Relaxed structures: Pnma Ir3Si4(100) on P63/mmc Mg(0001)

6 cells of Ir3Si4(100) on 15 of Mg(0001), with [02-1] along [1-210]; the film is strained by +0.9% and −0.9% in the plane and +0.1% along its normal. The learned potential PET-MAD placed the film on the substrate, for up to three pairs of terminations. DFT then relaxed up to 6 Å on each side of the interface, with the rest of the substrate held and the rest of the film rigid, and the same atoms of each slab alone.

The interface (72 Ir, 75 Mg and 96 Si atoms), relaxed in r2SCAN+rVV10:
243
Lattice="-4.7126 -8.1625 0 10.9962 -8.1625 0 0 0 43.2" pbc="T T F"
Mg 3.142 -12.697 6.646
Mg 6.284 -12.697 6.646
Mg -1.571 -9.976 6.646
Mg 1.571 -9.976 6.646
Mg 4.713 -9.976 6.646
Mg 7.855 -9.976 6.646
Mg -3.142 -7.255 6.646
Mg 0 -7.255 6.646
Mg 3.142 -7.255 6.646
Mg 6.284 -7.255 6.646
Mg 9.425 -7.255 6.646
Mg -1.571 -4.534 6.646
Mg 1.571 -4.534 6.646
Mg 4.713 -4.534 6.646
Mg 0 -1.814 6.646
Mg 6.285 -14.512 9.263
Mg 1.572 -11.791 9.263
Mg 4.714 -11.791 9.263
Mg 7.856 -11.791 9.263
Mg -3.14 -9.07 9.263
Mg 0.001 -9.07 9.263
Mg 3.143 -9.07 9.263
Mg 6.285 -9.07 9.263
Mg 9.427 -9.07 9.263
Mg -1.57 -6.35 9.263
Mg 1.572 -6.35 9.263
Mg 4.714 -6.35 9.263
Mg 7.856 -6.35 9.263
Mg 0.001 -3.629 9.263
Mg 3.143 -3.629 9.263
Mg 3.142 -12.697 11.86
Mg 6.284 -12.697 11.86
Mg -1.571 -9.976 11.86
Mg 1.571 -9.976 11.86
Mg 4.713 -9.976 11.86
Mg 7.854 -9.976 11.86
Mg -3.142 -7.256 11.86
Mg 0 -7.256 11.86
Mg 3.142 -7.256 11.86
Mg 6.284 -7.256 11.86
Mg 9.425 -7.256 11.86
Mg -1.571 -4.535 11.86
Mg 1.571 -4.535 11.86
Mg 4.713 -4.535 11.86
Mg 0 -1.814 11.86
Mg 4.806 -11.707 14.222
Mg 1.425 -11.765 14.253
Mg 0.015 -9.094 14.288
Mg 7.877 -11.813 14.376
Mg -3.123 -9.038 14.403
Mg 7.913 -6.429 14.368
Mg 4.644 -6.294 14.425
Mg 6.301 -14.568 14.471
Mg 3.11 -9.144 14.518
Mg -1.574 -6.411 14.51
Mg 6.312 -9.014 14.554
Mg 1.539 -6.384 14.589
Mg -0.009 -3.687 14.577
Mg 3.039 -3.578 14.551
Mg 9.48 -9.168 14.841
Mg 3.13 -12.476 16.31
Mg 5.974 -12.661 16.775
Mg 6.285 -6.686 16.971
Mg 4.883 -9.945 17.071
Mg -0.535 -8.719 17.103
Mg 3.306 -7.458 17.099
Mg 4.801 -3.651 17.052
Mg 1.144 -2.114 17.124
Mg 8.92 -11.623 17.171
Mg -0.32 -5.631 17.167
Mg 9.348 -7.105 17.328
Mg -3.158 -6.57 17.397
Mg 2.314 -4.846 17.538
Mg 2.137 -10.031 17.634
Mg 7.529 -9.215 17.613
Si 10.018 -9.62 18.631
Si 3.195 -12.474 18.834
Si 1.102 -7.189 18.75
Si 4.572 -5.746 18.809
Si 6.569 -11.286 18.875
Si -2.358 -8.541 18.918
Si -1.718 -4.921 19.429
Si 5.882 -14.3 19.466
Si 0.31 -10.338 19.495
Si 3.808 -8.97 19.501
Si 7.162 -7.479 19.487
Si 1.601 -3.469 19.536
Ir 8.538 -10.88 20.175
Ir 9.334 -8.022 20.248
Ir 2.973 -6.847 20.244
Ir 2.511 -10.793 20.339
Ir 5.992 -9.422 20.253
Ir -0.445 -8.204 20.302
Ir -2.997 -6.73 20.292
Ir 0.445 -5.421 20.263
Ir 6.37 -5.414 20.326
Ir 3.787 -4.022 20.267
Ir 0.761 -1.404 20.312
Ir 5.043 -12.241 20.365
Si 7.259 -12.752 21.238
Si -1.721 -10.066 21.244
Si 5.143 -7.335 21.237
Si -0.385 -3.345 21.222
Si 3.825 -14.134 21.261
Si 1.729 -8.708 21.251
Si 1.022 -12.018 22.044
Si 4.44 -10.646 22.05
Si 7.87 -9.331 21.976
Si -4.474 -7.942 22.04
Si -1.055 -6.605 22.006
Si 2.352 -5.258 22.003
Ir 5.255 -12.802 23.143
Ir 8.657 -11.448 23.076
Ir 2.281 -10.167 23.108
Ir 5.703 -8.817 23.062
Ir -0.251 -8.725 23.124
Ir 9.085 -7.467 23.07
Ir 3.165 -7.362 23.102
Ir -3.199 -6.09 23.076
Ir 6.563 -6.001 23.125
Ir 0.19 -4.751 23.07
Ir 3.585 -3.383 23.069
Ir 1.069 -1.921 23.119
Si 9.887 -9.578 23.65
Si 3.08 -12.289 23.663
Si 6.493 -10.928 23.652
Si -2.42 -8.207 23.657
Si 0.991 -6.86 23.655
Si 4.389 -5.489 23.656
Si 5.906 -14.523 24.676
Si 0.408 -10.442 24.676
Si 3.812 -9.081 24.676
Si 7.215 -7.721 24.676
Si -1.686 -5 24.676
Si 1.717 -3.64 24.676
Si 4.964 -12.07 25.445
Si 8.368 -10.709 25.445
Si -0.534 -7.989 25.445
Si 2.87 -6.628 25.445
Si 6.273 -5.268 25.445
Si 0.775 -1.186 25.445
Ir 2.674 -11.25 25.788
Ir 6.078 -9.89 25.788
Ir 9.481 -8.529 25.788
Ir -2.824 -7.169 25.788
Ir 0.58 -5.808 25.788
Ir 3.983 -4.448 25.788
Ir 5.662 -13.854 26.981
Ir 0.164 -9.772 26.981
Ir 3.567 -8.412 26.981
Ir 6.971 -7.051 26.981
Ir -1.931 -4.331 26.981
Ir 1.473 -2.97 26.981
Si 3.369 -13.033 27.327
Si 6.773 -11.673 27.327
Si -2.129 -8.952 27.327
Si 1.275 -7.591 27.327
Si 4.679 -6.231 27.327
Si -0.82 -2.15 27.327
Si 2.433 -10.569 28.091
Si 5.836 -9.209 28.091
Si 9.24 -7.848 28.091
Si -3.065 -6.488 28.091
Si 0.338 -5.128 28.091
Si 3.742 -3.767 28.091
Si 5.259 -12.791 29.101
Si 8.662 -11.431 29.101
Si -0.239 -8.71 29.101
Si 3.164 -7.35 29.101
Si 6.568 -5.989 29.101
Si 1.07 -1.908 29.101
Ir 6.051 -14.918 29.712
Ir 3.088 -12.273 29.666
Ir 6.491 -10.913 29.666
Ir 0.553 -10.837 29.712
Ir 9.895 -9.552 29.666
Ir 3.956 -9.476 29.712
Ir -2.41 -8.192 29.666
Ir 7.36 -8.116 29.712
Ir 0.993 -6.831 29.666
Ir 4.397 -5.471 29.666
Ir -1.542 -5.395 29.712
Ir 1.862 -4.035 29.712
Si 3.892 -14.399 30.727
Si 7.296 -13.039 30.727
Si -1.606 -10.318 30.727
Si 1.798 -8.957 30.727
Si 5.201 -7.597 30.727
Si -0.297 -3.516 30.727
Si 1.142 -12.358 31.484
Si 4.546 -10.998 31.484
Si 7.949 -9.637 31.484
Si -4.356 -8.277 31.484
Si -0.953 -6.917 31.484
Si 2.451 -5.556 31.484
Ir 5.832 -14.307 32.528
Ir 3.304 -12.873 32.484
Ir 6.708 -11.513 32.484
Ir 0.334 -10.226 32.528
Ir 3.737 -8.866 32.528
Ir -2.194 -8.792 32.484
Ir 7.141 -7.505 32.528
Ir 1.21 -7.432 32.484
Ir 4.614 -6.071 32.484
Ir -1.761 -4.785 32.528
Ir 1.643 -3.424 32.528
Ir -0.885 -1.99 32.484
Si 2.511 -10.751 33.114
Si 5.915 -9.391 33.114
Si 9.318 -8.03 33.114
Si -2.987 -6.67 33.114
Si 0.417 -5.309 33.114
Si 3.82 -3.949 33.114
Si 5.169 -12.554 34.114
Si 8.572 -11.194 34.114
Si -0.329 -8.473 34.114
Si 3.074 -7.112 34.114
Si 6.478 -5.752 34.114
Si 0.98 -1.671 34.114
Si 6.124 -15.05 34.881
Si 0.626 -10.969 34.881
Si 4.03 -9.609 34.881
Si 7.433 -8.248 34.881
Si -1.468 -5.528 34.881
Si 1.935 -4.167 34.881
Ir 2.886 -11.681 35.224
Ir 6.29 -10.32 35.224
Ir 9.694 -8.96 35.224
Ir -2.612 -7.599 35.224
Ir 0.792 -6.239 35.224
Ir 4.196 -4.879 35.224
Ir 5.431 -13.313 36.276
Ir -0.068 -9.232 36.276
Ir 3.336 -7.872 36.276
Ir 6.74 -6.511 36.276
Ir -2.162 -3.79 36.276
Ir 1.242 -2.43 36.276
Si 7.654 -13.934 36.627
Si 2.156 -9.853 36.627
Si 5.56 -8.492 36.627
Si 8.963 -7.132 36.627
Si 0.062 -4.411 36.627
Si 3.465 -3.05 36.627

The strained slab of Pnma Ir3Si4(100) alone (72 Ir and 96 Si atoms), relaxed in r2SCAN+rVV10:
168
Lattice="-4.7126 -8.1625 0 10.9962 -8.1625 0 0 0 32" pbc="T T F"
Si 3.165 -12.489 7.105
Si 6.568 -11.128 7.106
Si 9.972 -9.768 7.105
Si -2.334 -8.408 7.106
Si 1.07 -7.047 7.105
Si 4.474 -5.687 7.106
Si 5.854 -14.377 7.938
Si 0.356 -10.296 7.938
Si 3.759 -8.935 7.938
Si 7.163 -7.576 7.939
Si -1.739 -4.854 7.938
Si 1.665 -3.494 7.939
Ir 5.044 -12.245 8.553
Ir 8.448 -10.884 8.553
Ir 2.514 -10.781 8.61
Ir 5.917 -9.421 8.61
Ir -0.454 -8.163 8.553
Ir 9.321 -8.06 8.61
Ir 2.95 -6.803 8.552
Ir -2.984 -6.699 8.61
Ir 6.354 -5.443 8.553
Ir 0.418 -5.34 8.61
Ir 3.823 -3.979 8.61
Ir 0.856 -1.362 8.553
Si 3.804 -14.115 9.568
Si 7.207 -12.754 9.568
Si -1.695 -10.034 9.568
Si 1.709 -8.673 9.568
Si 5.112 -7.313 9.568
Si -0.386 -3.232 9.568
Si 1.033 -12.022 10.323
Si 4.436 -10.662 10.323
Si 7.84 -9.301 10.323
Si -4.465 -7.941 10.323
Si -1.062 -6.58 10.323
Si 2.342 -5.22 10.323
Ir 5.241 -12.777 11.411
Ir 8.645 -11.416 11.411
Ir 2.274 -10.148 11.389
Ir 5.678 -8.787 11.389
Ir -0.257 -8.695 11.411
Ir 9.081 -7.427 11.389
Ir 3.147 -7.335 11.411
Ir -3.224 -6.066 11.389
Ir 6.551 -5.975 11.411
Ir 0.179 -4.706 11.389
Ir 3.583 -3.346 11.389
Ir 1.053 -1.893 11.411
Si 3.069 -12.264 11.967
Si 6.472 -10.903 11.967
Si 9.876 -9.543 11.967
Si -2.429 -8.182 11.967
Si 0.974 -6.822 11.967
Si 4.378 -5.462 11.968
Si 5.899 -14.502 12.984
Si 0.401 -10.421 12.984
Si 3.805 -9.061 12.984
Si 7.208 -7.7 12.984
Si -1.693 -4.979 12.984
Si 1.71 -3.619 12.984
Si 4.957 -12.049 13.752
Si 8.361 -10.689 13.752
Si -0.541 -7.968 13.752
Si 2.863 -6.607 13.752
Si 6.266 -5.247 13.752
Si 0.768 -1.166 13.752
Ir 2.667 -11.229 14.096
Ir 6.07 -9.869 14.096
Ir 9.474 -8.508 14.096
Ir -2.831 -7.148 14.096
Ir 0.572 -5.788 14.096
Ir 3.976 -4.427 14.096
Ir 5.654 -13.833 15.289
Ir 0.156 -9.752 15.289
Ir 3.56 -8.391 15.289
Ir 6.963 -7.031 15.289
Ir -1.938 -4.31 15.289
Ir 1.465 -2.95 15.289
Si 3.362 -13.012 15.636
Si 6.766 -11.652 15.636
Si -2.136 -8.931 15.636
Si 1.268 -7.571 15.636
Si 4.671 -6.21 15.636
Si -0.827 -2.129 15.636
Si 2.425 -10.549 16.399
Si 5.829 -9.188 16.399
Si 9.233 -7.828 16.399
Si -3.073 -6.467 16.399
Si 0.331 -5.107 16.399
Si 3.735 -3.747 16.399
Si 5.252 -12.771 17.409
Si 8.655 -11.41 17.409
Si -0.247 -8.69 17.409
Si 3.157 -7.329 17.409
Si 6.561 -5.969 17.409
Si 1.063 -1.887 17.409
Ir 6.043 -14.897 18.02
Ir 3.08 -12.252 17.974
Ir 6.484 -10.892 17.974
Ir 0.545 -10.816 18.02
Ir 3.949 -9.456 18.02
Ir 9.887 -9.532 17.974
Ir -2.418 -8.171 17.974
Ir 7.353 -8.095 18.02
Ir 0.986 -6.811 17.974
Ir 4.389 -5.45 17.974
Ir -1.549 -5.374 18.02
Ir 1.855 -4.014 18.02
Si 3.885 -14.378 19.035
Si 7.289 -13.018 19.035
Si -1.613 -10.297 19.035
Si 1.79 -8.937 19.035
Si 5.194 -7.576 19.035
Si -0.304 -3.495 19.035
Si 1.135 -12.338 19.792
Si 4.538 -10.977 19.792
Si 7.942 -9.617 19.792
Si -4.363 -8.256 19.792
Si -0.96 -6.896 19.792
Si 2.444 -5.536 19.792
Ir 5.824 -14.287 20.836
Ir 3.297 -12.853 20.792
Ir 6.701 -11.492 20.792
Ir 0.326 -10.206 20.836
Ir -2.201 -8.771 20.792
Ir 3.73 -8.845 20.836
Ir 7.134 -7.485 20.836
Ir 1.203 -7.411 20.792
Ir 4.606 -6.051 20.792
Ir -1.768 -4.764 20.836
Ir 1.635 -3.404 20.836
Ir -0.892 -1.969 20.792
Si 2.504 -10.73 21.421
Si 5.908 -9.37 21.421
Si 9.311 -8.009 21.421
Si -2.994 -6.649 21.421
Si 0.41 -5.289 21.421
Si 3.813 -3.928 21.421
Si 5.162 -12.533 22.422
Si 8.565 -11.173 22.422
Si -0.337 -8.452 22.422
Si 3.067 -7.092 22.422
Si 6.471 -5.731 22.422
Si 0.972 -1.65 22.422
Si 6.117 -15.03 23.189
Si 0.619 -10.948 23.189
Si 4.022 -9.588 23.189
Si 7.426 -8.228 23.189
Si -1.476 -5.507 23.189
Si 1.928 -4.146 23.189
Ir 2.879 -11.66 23.532
Ir 6.283 -10.3 23.532
Ir 9.686 -8.939 23.532
Ir -2.619 -7.579 23.532
Ir 0.785 -6.218 23.532
Ir 4.188 -4.858 23.532
Ir 5.423 -13.293 24.584
Ir -0.075 -9.211 24.584
Ir 3.329 -7.851 24.584
Ir 6.733 -6.49 24.584
Ir -2.169 -3.77 24.584
Ir 1.234 -2.409 24.584
Si 7.647 -13.913 24.935
Si 2.149 -9.832 24.935
Si 5.553 -8.472 24.935
Si 8.956 -7.111 24.935
Si 0.055 -4.39 24.935
Si 3.458 -3.03 24.935
